Relaxed structures from a DFT study of SiHBr adsorbed on Si-terminated tetragonal MoSi2(112)

They can include metastable forms and reference structures, such as a clean host or a free molecule. Learned potentials proposed many of the starting structures, and made any amorphous part.

A slab (BrHMo24Si61), relaxed in rev-vdW-DF2 with the first 48 atoms held:
87
Lattice="12.8556 0 0 -3.222 9.6417 0 0 0 25" pbc="T T F"
Si 3.178 3.18 6
Si 9.606 3.18 6
Si -0.039 6.394 6
Si 6.389 6.394 6
Si 3.172 9.608 6
Si 9.6 9.608 6
Si 5.609 2.397 6.673
Si 12.036 2.397 6.673
Si 2.392 5.611 6.673
Si 8.82 5.611 6.673
Si -0.825 8.825 6.673
Si 5.603 8.825 6.673
Mo 1.581 1.583 7.321
Mo 8.009 1.583 7.321
Mo 4.793 4.797 7.321
Mo 11.22 4.797 7.321
Mo 1.576 8.011 7.321
Mo 8.004 8.011 7.321
Si 3.982 0.769 7.968
Si 10.41 0.769 7.968
Si 0.765 3.983 7.968
Si 7.193 3.983 7.968
Si 3.977 7.197 7.968
Si 10.404 7.197 7.968
Si 3.196 3.199 8.641
Si 9.624 3.199 8.641
Si -0.02 6.413 8.641
Si 6.407 6.413 8.641
Si 3.191 9.627 8.641
Si 9.619 9.627 8.641
Mo 5.597 2.385 9.289
Mo 12.024 2.385 9.289
Mo 2.38 5.599 9.289
Mo 8.808 5.599 9.289
Mo -0.836 8.813 9.289
Mo 5.591 8.813 9.289
Si 1.57 1.571 9.937
Si 7.997 1.571 9.937
Si 4.781 4.785 9.937
Si 11.209 4.785 9.937
Si 1.564 7.999 9.937
Si 7.992 7.999 9.937
Si 4 0.787 10.609
Si 10.428 0.787 10.609
Si 0.784 4.001 10.609
Si 7.212 4.001 10.609
Si 3.995 7.215 10.609
Si 10.423 7.215 10.609
Mo 3.189 3.195 11.27
Mo 9.615 3.187 11.265
Mo -0.026 6.401 11.264
Mo 6.4 6.403 11.277
Mo 3.182 9.614 11.259
Mo 9.609 9.613 11.261
Si 12.034 2.4 11.848
Si -0.821 8.828 11.85
Si 5.584 8.843 11.847
Si 5.609 2.405 11.856
Si 2.398 5.616 11.904
Si 8.817 5.612 11.853
Si 1.589 1.557 12.728
Si 8.03 1.567 12.727
Si 4.783 4.79 12.736
Si 11.231 4.777 12.724
Si 1.584 7.985 12.725
Si 8.048 7.996 12.679
Mo 4.029 0.803 13.173
Mo 10.469 0.822 13.173
Mo 0.791 4.01 13.156
Mo 7.235 4.018 13.175
Mo -2.406 7.237 13.174
Mo 4.03 7.266 13.207
Si 3.221 9.576 13.839
Si 3.231 3.107 13.852
Si 9.647 3.134 13.866
Si 6.415 6.302 13.886
Si 0.009 6.35 13.861
Si 9.652 9.573 13.863
Si -0.57 2.294 14.327
Si 5.888 2.255 14.347
Si 9.097 5.476 14.324
Si 6.023 8.625 14.273
Si -0.587 8.715 14.332
Si 2.576 5.317 14.465
Si 3.418 7.05 15.677
H 2.394 7.859 16.408
Br 5.018 6.609 17.234

A slab (BrHMo24Si61), relaxed in rev-vdW-DF2 with the first 48 atoms held:
87
Lattice="12.8556 0 0 -3.222 9.6417 0 0 0 25" pbc="T T F"
Si 3.178 3.18 6
Si 9.606 3.18 6
Si -0.039 6.394 6
Si 6.389 6.394 6
Si 3.172 9.608 6
Si 9.6 9.608 6
Si 5.609 2.397 6.673
Si 12.036 2.397 6.673
Si 2.392 5.611 6.673
Si 8.82 5.611 6.673
Si -0.825 8.825 6.673
Si 5.603 8.825 6.673
Mo 1.581 1.583 7.321
Mo 8.009 1.583 7.321
Mo 4.793 4.797 7.321
Mo 11.22 4.797 7.321
Mo 1.576 8.011 7.321
Mo 8.004 8.011 7.321
Si 3.982 0.769 7.968
Si 10.41 0.769 7.968
Si 0.765 3.983 7.968
Si 7.193 3.983 7.968
Si 3.977 7.197 7.968
Si 10.404 7.197 7.968
Si 3.196 3.199 8.641
Si 9.624 3.199 8.641
Si -0.02 6.413 8.641
Si 6.407 6.413 8.641
Si 3.191 9.627 8.641
Si 9.619 9.627 8.641
Mo 5.597 2.385 9.289
Mo 12.024 2.385 9.289
Mo 2.38 5.599 9.289
Mo 8.808 5.599 9.289
Mo -0.836 8.813 9.289
Mo 5.591 8.813 9.289
Si 1.57 1.571 9.937
Si 7.997 1.571 9.937
Si 4.781 4.785 9.937
Si 11.209 4.785 9.937
Si 1.564 7.999 9.937
Si 7.992 7.999 9.937
Si 4 0.787 10.609
Si 10.428 0.787 10.609
Si 0.784 4.001 10.609
Si 7.212 4.001 10.609
Si 3.995 7.215 10.609
Si 10.423 7.215 10.609
Mo 3.189 3.189 11.277
Mo 9.618 3.187 11.264
Mo -0.029 6.4 11.26
Mo 6.398 6.399 11.261
Mo 3.182 9.615 11.265
Mo 9.611 9.623 11.27
Si 2.372 5.629 11.847
Si 8.823 5.615 11.85
Si 5.601 8.828 11.848
Si 5.606 2.398 11.853
Si 12.043 2.402 11.904
Si -0.825 8.833 11.856
Si 1.572 1.576 12.737
Si 8.02 1.563 12.724
Si 4.837 4.782 12.679
Si 11.229 4.771 12.725
Si 1.597 7.995 12.727
Si 8.011 7.985 12.728
Mo 4.024 0.804 13.175
Mo 10.436 0.796 13.156
Mo 7.238 4.024 13.174
Mo 0.819 4.052 13.207
Mo -2.405 7.231 13.173
Mo 4.036 7.25 13.173
Si 0.01 6.362 13.84
Si 3.204 3.088 13.886
Si 9.653 3.136 13.861
Si 6.441 6.359 13.863
Si 9.653 9.536 13.853
Si 3.213 9.562 13.866
Si 5.887 2.261 14.324
Si 2.811 5.412 14.273
Si 9.058 5.501 14.332
Si -0.545 8.683 14.346
Si 5.853 8.721 14.326
Si -0.638 2.105 14.465
Si 0.216 3.831 15.679
H -0.801 4.643 16.415
Br 1.817 3.374 17.229

A slab (BrHMo24Si61), relaxed in rev-vdW-DF2 with the first 48 atoms held:
87
Lattice="12.8556 0 0 -3.222 9.6417 0 0 0 25" pbc="T T F"
Si 3.178 3.18 6
Si 9.606 3.18 6
Si -0.039 6.394 6
Si 6.389 6.394 6
Si 3.172 9.608 6
Si 9.6 9.608 6
Si 5.609 2.397 6.673
Si 12.036 2.397 6.673
Si 2.392 5.611 6.673
Si 8.82 5.611 6.673
Si -0.825 8.825 6.673
Si 5.603 8.825 6.673
Mo 1.581 1.583 7.321
Mo 8.009 1.583 7.321
Mo 4.793 4.797 7.321
Mo 11.22 4.797 7.321
Mo 1.576 8.011 7.321
Mo 8.004 8.011 7.321
Si 3.982 0.769 7.968
Si 10.41 0.769 7.968
Si 0.765 3.983 7.968
Si 7.193 3.983 7.968
Si 3.977 7.197 7.968
Si 10.404 7.197 7.968
Si 3.196 3.199 8.641
Si 9.624 3.199 8.641
Si -0.02 6.413 8.641
Si 6.407 6.413 8.641
Si 3.191 9.627 8.641
Si 9.619 9.627 8.641
Mo 5.597 2.385 9.289
Mo 12.024 2.385 9.289
Mo 2.38 5.599 9.289
Mo 8.808 5.599 9.289
Mo -0.836 8.813 9.289
Mo 5.591 8.813 9.289
Si 1.57 1.571 9.937
Si 7.997 1.571 9.937
Si 4.781 4.785 9.937
Si 11.209 4.785 9.937
Si 1.564 7.999 9.937
Si 7.992 7.999 9.937
Si 4 0.787 10.609
Si 10.428 0.787 10.609
Si 0.784 4.001 10.609
Si 7.212 4.001 10.609
Si 3.995 7.215 10.609
Si 10.423 7.215 10.609
Mo 3.181 3.193 11.259
Mo 9.615 3.192 11.265
Mo -0.036 6.407 11.265
Mo 6.41 6.403 11.274
Mo 3.199 9.63 11.319
Mo 9.616 9.612 11.256
Si 5.619 2.393 11.85
Si 12.041 2.401 11.842
Si 2.389 5.611 11.857
Si 8.815 5.608 11.85
Si -0.825 8.822 11.852
Si 5.591 8.832 11.917
Si 1.569 1.578 12.72
Si 8.034 1.597 12.701
Si 4.758 4.799 12.707
Si 11.219 4.785 12.713
Si 1.549 7.997 12.725
Si 8.035 8.008 12.662
Mo 10.475 0.799 13.142
Mo 4 7.21 13.148
Mo 4.007 0.817 13.162
Mo 0.797 4.027 13.181
Mo 7.229 4.02 13.17
Mo 10.435 7.234 13.176
Si 9.617 3.13 13.875
Si 3.126 3.223 13.855
Si 6.38 6.337 13.858
Si -0.054 6.422 13.866
Si 3.067 9.588 13.892
Si 9.609 9.613 13.854
Si -0.759 2.413 14.316
Si 5.46 2.654 14.31
Si 9.014 5.51 14.326
Si -0.829 8.942 14.342
Si 2.351 5.788 14.352
Si 5.985 8.631 14.415
Si 4.358 9.433 15.85
H 3.622 8.503 16.761
Br 7.975 1.657 17.088

A slab (BrHMo24Si61), relaxed in rev-vdW-DF2 with the first 48 atoms held:
87
Lattice="12.8556 0 0 -3.222 9.6417 0 0 0 25" pbc="T T F"
Si 3.178 3.18 6
Si 9.606 3.18 6
Si -0.039 6.394 6
Si 6.389 6.394 6
Si 3.172 9.608 6
Si 9.6 9.608 6
Si 5.609 2.397 6.673
Si 12.036 2.397 6.673
Si 2.392 5.611 6.673
Si 8.82 5.611 6.673
Si -0.825 8.825 6.673
Si 5.603 8.825 6.673
Mo 1.581 1.583 7.321
Mo 8.009 1.583 7.321
Mo 4.793 4.797 7.321
Mo 11.22 4.797 7.321
Mo 1.576 8.011 7.321
Mo 8.004 8.011 7.321
Si 3.982 0.769 7.968
Si 10.41 0.769 7.968
Si 0.765 3.983 7.968
Si 7.193 3.983 7.968
Si 3.977 7.197 7.968
Si 10.404 7.197 7.968
Si 3.196 3.199 8.641
Si 9.624 3.199 8.641
Si -0.02 6.413 8.641
Si 6.407 6.413 8.641
Si 3.191 9.627 8.641
Si 9.619 9.627 8.641
Mo 5.597 2.385 9.289
Mo 12.024 2.385 9.289
Mo 2.38 5.599 9.289
Mo 8.808 5.599 9.289
Mo -0.836 8.813 9.289
Mo 5.591 8.813 9.289
Si 1.57 1.571 9.937
Si 7.997 1.571 9.937
Si 4.781 4.785 9.937
Si 11.209 4.785 9.937
Si 1.564 7.999 9.937
Si 7.992 7.999 9.937
Si 4 0.787 10.609
Si 10.428 0.787 10.609
Si 0.784 4.001 10.609
Si 7.212 4.001 10.609
Si 3.995 7.215 10.609
Si 10.423 7.215 10.609
Mo 3.187 3.196 11.265
Mo 9.615 3.186 11.266
Mo -0.026 6.4 11.266
Mo 6.4 6.404 11.277
Mo 3.184 9.613 11.258
Mo 9.609 9.613 11.263
Si 12.033 2.4 11.848
Si -0.818 8.828 11.85
Si 5.607 2.406 11.854
Si 2.401 5.619 11.9
Si 8.816 5.614 11.853
Si 5.586 8.839 11.855
Si 1.591 1.562 12.727
Si 8.026 1.564 12.725
Si 4.784 4.785 12.736
Si 11.232 4.778 12.724
Si 1.59 7.984 12.743
Si 8.046 8.002 12.682
Mo 4.026 0.808 13.166
Mo 10.467 0.822 13.175
Mo 0.79 4.011 13.157
Mo 7.235 4.016 13.175
Mo -2.405 7.239 13.174
Mo 4.037 7.258 13.211
Si 3.232 3.126 13.849
Si 3.214 9.574 13.842
Si 9.642 3.13 13.867
Si 6.431 6.312 13.873
Si 0.009 6.362 13.861
Si 9.652 9.572 13.865
Si -0.568 2.29 14.325
Si 5.882 2.254 14.341
Si 9.112 5.469 14.323
Si 5.995 8.637 14.296
Si -0.59 8.728 14.332
Si 2.523 5.359 14.465
Si 3.686 6.865 15.722
H 4.717 6.302 16.65
Br 2.439 8.245 17.022

A slab (BrHMo24Si61), relaxed in rev-vdW-DF2 with the first 48 atoms held:
87
Lattice="12.8556 0 0 -3.222 9.6417 0 0 0 25" pbc="T T F"
Si 3.178 3.18 6
Si 9.606 3.18 6
Si -0.039 6.394 6
Si 6.389 6.394 6
Si 3.172 9.608 6
Si 9.6 9.608 6
Si 5.609 2.397 6.673
Si 12.036 2.397 6.673
Si 2.392 5.611 6.673
Si 8.82 5.611 6.673
Si -0.825 8.825 6.673
Si 5.603 8.825 6.673
Mo 1.581 1.583 7.321
Mo 8.009 1.583 7.321
Mo 4.793 4.797 7.321
Mo 11.22 4.797 7.321
Mo 1.576 8.011 7.321
Mo 8.004 8.011 7.321
Si 3.982 0.769 7.968
Si 10.41 0.769 7.968
Si 0.765 3.983 7.968
Si 7.193 3.983 7.968
Si 3.977 7.197 7.968
Si 10.404 7.197 7.968
Si 3.196 3.199 8.641
Si 9.624 3.199 8.641
Si -0.02 6.413 8.641
Si 6.407 6.413 8.641
Si 3.191 9.627 8.641
Si 9.619 9.627 8.641
Mo 5.597 2.385 9.289
Mo 12.024 2.385 9.289
Mo 2.38 5.599 9.289
Mo 8.808 5.599 9.289
Mo -0.836 8.813 9.289
Mo 5.591 8.813 9.289
Si 1.57 1.571 9.937
Si 7.997 1.571 9.937
Si 4.781 4.785 9.937
Si 11.209 4.785 9.937
Si 1.564 7.999 9.937
Si 7.992 7.999 9.937
Si 4 0.787 10.609
Si 10.428 0.787 10.609
Si 0.784 4.001 10.609
Si 7.212 4.001 10.609
Si 3.995 7.215 10.609
Si 10.423 7.215 10.609
Mo 3.193 3.188 11.257
Mo 9.621 3.177 11.267
Mo -0.029 6.402 11.265
Mo 6.4 6.41 11.269
Mo 3.176 9.617 11.261
Mo 9.608 9.62 11.267
Si 2.395 5.619 11.843
Si -0.826 8.822 11.849
Si 5.586 8.845 11.819
Si 5.606 2.403 11.851
Si 12.033 2.392 11.938
Si 8.827 5.609 11.854
Si 1.615 1.595 12.646
Si 8 1.571 12.737
Si 4.793 4.781 12.739
Si 11.242 4.774 12.732
Si 1.579 7.991 12.736
Si 8.027 7.997 12.722
Mo 4.011 0.808 13.171
Mo 10.433 0.809 13.222
Mo 0.823 4.014 13.163
Mo 7.23 4.021 13.165
Mo -2.405 7.235 13.173
Mo 4.009 7.237 13.177
Si 9.619 3.17 13.839
Si 9.638 9.573 13.847
Si 3.215 3.147 13.863
Si -0.006 6.338 13.872
Si 6.447 6.338 13.867
Si 3.201 9.595 13.86
Si 5.836 8.659 14.245
Si 5.787 2.331 14.338
Si 2.572 5.52 14.303
Si 9.036 5.526 14.348
Si -0.583 8.7 14.323
Si -0.355 2.243 14.565
Si 10.738 1.272 15.724
H 9.815 2.05 16.612
Br 8.18 9.164 17.062
